Relaxed structures: Cc Cu2GeS3(010) on Immm LiC(101)

2 cells of Cu2GeS3(010) on 5 of LiC(101), with [001] along [10-1]; the film is strained by +3.8% and −4.2% in the plane and +0.9% along its normal. The learned potential PET-MAD placed the film on the substrate, for up to three pairs of terminations. DFT then relaxed up to 6 Å on each side of the interface, with the rest of the substrate held and the rest of the film rigid, and the same atoms of each slab alone.

The interface (70 C, 32 Cu, 16 Ge, 70 Li and 48 S atoms), relaxed in r2SCAN+rVV10:
236
Lattice="-5.1382 3.8507 0 -9.7836 -7.7014 0 0 0 56" pbc="T T F"
Li -13.32 -5.049 6.794
Li -9.308 -5.049 6.794
Li -10.434 -1.198 6.794
Li -6.422 -1.198 6.794
Li -2.41 -1.198 6.794
C -11.271 -5.802 7.315
C -13.149 -2.948 7.317
C -9.137 -2.948 7.317
C -5.125 -2.948 7.317
C -12.398 -1.951 7.315
C -8.386 -1.951 7.315
C -4.374 -1.951 7.315
C -6.251 0.903 7.317
C -2.239 0.903 7.317
C -5.5 1.899 7.315
Li -9.948 -7.573 8.029
Li -11.074 -3.722 8.029
Li -7.062 -3.722 8.029
Li -8.188 0.128 8.029
Li -4.176 0.128 8.029
Li -12.918 -2.347 9.578
Li -8.906 -2.347 9.578
Li -4.894 -2.347 9.578
Li -6.02 1.503 9.578
Li -2.008 1.503 9.578
C -9.697 -6.984 10.303
C -11.573 -4.129 10.303
C -7.561 -4.129 10.303
C -10.823 -3.133 10.303
C -6.811 -3.133 10.303
C -8.688 -0.279 10.303
C -4.676 -0.279 10.303
C -0.664 -0.279 10.303
C -7.937 0.717 10.303
C -3.925 0.717 10.303
Li -13.485 -4.925 11.012
Li -9.473 -4.925 11.012
Li -10.599 -1.074 11.012
Li -6.587 -1.074 11.012
Li -2.575 -1.074 11.012
Li -11.321 -3.543 12.553
Li -7.309 -3.543 12.553
Li -8.435 0.308 12.553
Li -4.423 0.308 12.553
Li -0.411 0.308 12.553
C -9.973 -5.335 13.264
C -13.235 -4.333 13.264
C -9.223 -4.333 13.264
C -11.1 -1.484 13.264
C -7.087 -1.484 13.264
C -3.075 -1.484 13.264
C -10.349 -0.482 13.264
C -6.337 -0.482 13.264
C -2.325 -0.482 13.264
C -4.202 2.367 13.264
Li -7.875 -6.125 13.975
Li -9.002 -2.274 13.975
Li -4.989 -2.274 13.975
Li -6.116 1.577 13.975
Li -2.104 1.577 13.975
Li -9.722 -4.741 15.526
Li -10.848 -0.89 15.526
Li -6.836 -0.89 15.526
Li -2.824 -0.89 15.526
Li -3.95 2.96 15.526
C -8.374 -6.533 16.237
C -11.636 -5.531 16.237
C -7.624 -5.531 16.237
C -9.501 -2.682 16.237
C -5.489 -2.682 16.237
C -8.75 -1.68 16.237
C -4.738 -1.68 16.237
C -6.615 1.168 16.237
C -2.603 1.168 16.237
C -5.864 2.17 16.237
Li -11.415 -3.472 16.948
Li -7.403 -3.472 16.948
Li -8.529 0.378 16.948
Li -4.517 0.378 16.948
Li -0.505 0.378 16.948
Li -8.123 -5.939 18.499
Li -9.249 -2.089 18.499
Li -5.237 -2.089 18.499
Li -6.363 1.762 18.499
Li -2.351 1.762 18.499
C -10.037 -6.729 19.21
C -11.914 -3.88 19.21
C -7.902 -3.88 19.21
C -11.163 -2.879 19.21
C -7.151 -2.879 19.21
C -9.028 -0.03 19.21
C -5.016 -0.03 19.21
C -1.004 -0.03 19.21
C -8.277 0.972 19.21
C -4.265 0.972 19.21
Li -9.816 -4.671 19.921
Li -10.942 -0.82 19.921
Li -6.93 -0.82 19.921
Li -2.918 -0.82 19.921
Li -4.044 3.031 19.921
Li -11.648 -3.292 21.496
Li -7.647 -3.288 21.486
Li -8.803 0.569 21.467
Li -4.782 0.568 21.451
Li -0.752 0.553 21.456
C -6.698 -0.215 22.148
C -2.687 -0.227 22.138
C -4.543 2.623 22.137
C -10.265 -5.106 22.188
C -13.559 -4.093 22.171
C -9.531 -4.094 22.237
C -5.572 -4.098 22.199
C -7.442 -1.219 22.172
C -3.452 -1.215 22.163
C -11.466 -1.238 22.293
Li -6.472 1.865 22.839
Li -9.321 -2.021 22.936
Li -5.36 -2 22.892
Li -2.433 1.817 22.853
Li -8.218 -5.955 22.979
Li -14.009 -4.47 24.41
Li -10.063 -4.444 24.424
Li -3.195 -0.594 24.417
Li -7.183 -0.532 24.387
Li -5.968 -4.43 24.499
C -11.913 -5.305 25.042
C -6.943 1.529 25.038
C -6.188 2.526 25.048
C -5.837 -2.385 25.134
C -2.951 1.458 25.094
C -9.794 -2.403 25.226
C -9.113 -1.355 25.19
C -5.156 -1.336 25.19
C -8.477 -6.173 25.262
Li -8.873 0.782 25.761
Li -4.896 0.774 25.754
Li -0.988 0.658 25.919
Li -11.566 -3.423 26.089
Li -7.681 -2.609 26.205
C -8.527 -6.048 26.501
S -4.911 2.063 28.15
S -10.907 -4.618 28.172
S -3.453 -2.676 28.195
Ge -8.776 -5.322 28.291
S -7.264 -3.664 28.302
Cu -10.236 -0.204 28.821
Ge -6.525 0.731 28.797
Cu -2.797 1.746 28.842
Cu -11.427 -3.566 30.106
S -13.571 -2.788 30.061
Cu -3.965 -1.584 30.147
Cu -5.312 3.2 30.111
Cu -7.683 -2.542 30.233
S -6.102 -0.878 30.196
S -2.358 0.057 30.249
S -9.856 -1.89 30.253
Cu -8.826 -5.5 32.004
Ge -10.077 -0.626 32.041
Ge -2.585 1.317 32.048
S -10.988 -4.679 32.053
S -7.215 -3.816 32.089
S -3.547 -2.758 32.06
Cu -6.53 0.32 32.089
S -4.866 1.975 32.071
S -9.777 -1.885 33.941
S -2.316 0.04 33.941
Cu -11.394 -3.558 33.978
S -13.556 -2.78 33.968
Ge -7.508 -2.547 33.996
Cu -3.933 -1.633 33.978
S -6.096 -0.855 33.968
Ge -5.185 3.229 33.996
S -7.254 -3.788 35.798
Cu -10.231 -0.622 35.804
Cu -2.77 1.304 35.804
S -4.931 1.988 35.798
Cu -8.822 -5.44 35.861
S -10.983 -4.748 35.869
Cu -6.499 0.336 35.861
S -8.66 1.028 35.869
Ge -11.238 -3.505 37.669
S -13.511 -2.854 37.727
Cu -7.672 -2.6 37.688
S -9.827 -1.813 37.695
Ge -3.777 -1.58 37.669
S -6.051 -0.929 37.727
S -2.366 0.112 37.695
Cu -5.349 3.176 37.688
Ge -8.669 -5.435 39.631
S -10.939 -4.773 39.576
S -7.257 -3.743 39.603
Cu -10.233 -0.67 39.613
Ge -6.346 0.341 39.631
S -8.616 1.003 39.576
Cu -2.772 1.255 39.613
S -4.934 2.033 39.603
Cu -11.392 -3.51 41.439
S -13.553 -2.825 41.432
Cu -3.931 -1.584 41.439
S -6.092 -0.9 41.432
Cu -7.66 -2.552 41.496
S -9.822 -1.86 41.503
S -2.361 0.065 41.503
Cu -5.337 3.224 41.496
Cu -8.833 -5.488 43.323
S -10.988 -4.701 43.33
S -3.527 -2.776 43.33
Ge -10.077 -0.617 43.304
Cu -6.51 0.288 43.323
Ge -2.616 1.308 43.304
S -7.212 -3.817 43.361
S -4.889 1.959 43.361
S -8.442 -6.614 45.246
Cu -11.419 -3.551 45.239
S -9.773 -1.881 45.217
Cu -3.959 -1.626 45.239
S -6.12 -0.838 45.246
S -2.312 0.044 45.217
Ge -7.502 -2.557 45.264
Ge -5.179 3.219 45.264
S -7.268 -3.786 47.067
Cu -10.215 -0.663 47.144
Cu -2.755 1.262 47.144
S -4.946 1.99 47.067
Cu -8.809 -5.514 47.225
S -10.976 -4.735 47.153
Cu -6.487 0.262 47.225
S -8.653 1.041 47.153
Cu -7.722 -2.066 48.449
Cu -0.261 -0.14 48.449
Ge -11.446 -3.126 48.553
Ge -3.985 -1.201 48.553
S -9.868 -1.761 49.149
S -2.407 0.164 49.149
S -13.468 -2.715 49.228
S -6.007 -0.79 49.228

The strained slab of Cc Cu2GeS3(010) alone (32 Cu, 16 Ge and 48 S atoms), relaxed in r2SCAN+rVV10:
96
Lattice="-5.1382 3.8507 0 -9.7836 -7.7014 0 0 0 34.56" pbc="T T F"
S -10.903 -4.623 6.712
S -3.442 -2.698 6.712
S -7.262 -3.682 6.768
S -4.939 2.094 6.769
Ge -8.87 -5.006 7.426
Ge -6.548 0.769 7.426
Cu -5.127 -3.993 7.462
Cu -2.803 1.783 7.462
Cu -11.391 -3.571 8.689
Cu -7.676 -2.588 8.734
Cu -3.93 -1.645 8.689
Cu -5.352 3.188 8.735
S -13.555 -2.818 8.784
S -6.094 -0.893 8.784
S -9.846 -1.856 8.867
S -2.385 0.069 8.867
Cu -8.842 -5.477 10.686
S -11.003 -4.674 10.678
S -7.2 -3.8 10.705
S -3.542 -2.749 10.678
Ge -10.062 -0.616 10.672
Cu -6.52 0.299 10.686
Ge -2.601 1.309 10.671
S -4.877 1.976 10.706
Cu -11.393 -3.554 12.608
S -13.556 -2.776 12.598
Ge -7.507 -2.543 12.626
S -9.777 -1.881 12.571
Cu -3.932 -1.629 12.608
S -6.095 -0.851 12.598
S -2.316 0.045 12.571
Ge -5.184 3.234 12.626
S -7.253 -3.784 14.427
Cu -10.23 -0.618 14.434
Cu -2.769 1.308 14.434
S -4.93 1.992 14.427
Cu -8.821 -5.435 14.491
S -10.982 -4.744 14.498
Cu -6.498 0.341 14.491
S -8.659 1.032 14.498
Ge -11.237 -3.501 16.299
Cu -7.671 -2.596 16.318
S -9.826 -1.809 16.325
Ge -3.776 -1.576 16.299
S -2.365 0.116 16.325
Cu -5.348 3.18 16.318
S -13.511 -2.85 16.356
S -6.05 -0.924 16.356
S -10.938 -4.769 18.206
S -7.256 -3.739 18.233
Cu -10.232 -0.666 18.243
S -8.615 1.007 18.206
Cu -2.771 1.259 18.243
S -4.933 2.037 18.233
Ge -8.668 -5.431 18.261
Ge -6.345 0.345 18.261
Cu -11.391 -3.506 20.068
S -13.552 -2.821 20.062
Cu -7.659 -2.547 20.126
S -9.821 -1.856 20.133
Cu -3.93 -1.58 20.068
S -6.091 -0.896 20.062
S -2.36 0.069 20.133
Cu -5.337 3.229 20.126
Ge -10.076 -0.613 21.933
Ge -2.615 1.312 21.933
Cu -8.832 -5.484 21.952
S -10.987 -4.697 21.96
S -7.211 -3.812 21.991
S -3.526 -2.772 21.96
Cu -6.51 0.292 21.952
S -4.888 1.964 21.991
S -9.772 -1.877 23.846
S -2.311 0.048 23.846
S -8.442 -6.61 23.876
Cu -11.419 -3.547 23.868
Ge -7.501 -2.553 23.894
Cu -3.958 -1.622 23.868
S -6.119 -0.834 23.876
Ge -5.179 3.223 23.894
S -7.268 -3.782 25.697
S -4.945 1.994 25.697
S -10.975 -4.731 25.783
Cu -10.215 -0.659 25.773
S -8.652 1.045 25.783
Cu -2.754 1.266 25.773
Cu -8.808 -5.51 25.855
Cu -6.486 0.266 25.855
Cu -7.721 -2.061 27.078
Cu -0.26 -0.136 27.078
Ge -11.445 -3.122 27.183
Ge -3.984 -1.196 27.183
S -9.867 -1.757 27.779
S -2.406 0.168 27.779
S -13.467 -2.711 27.858
S -6.007 -0.785 27.858
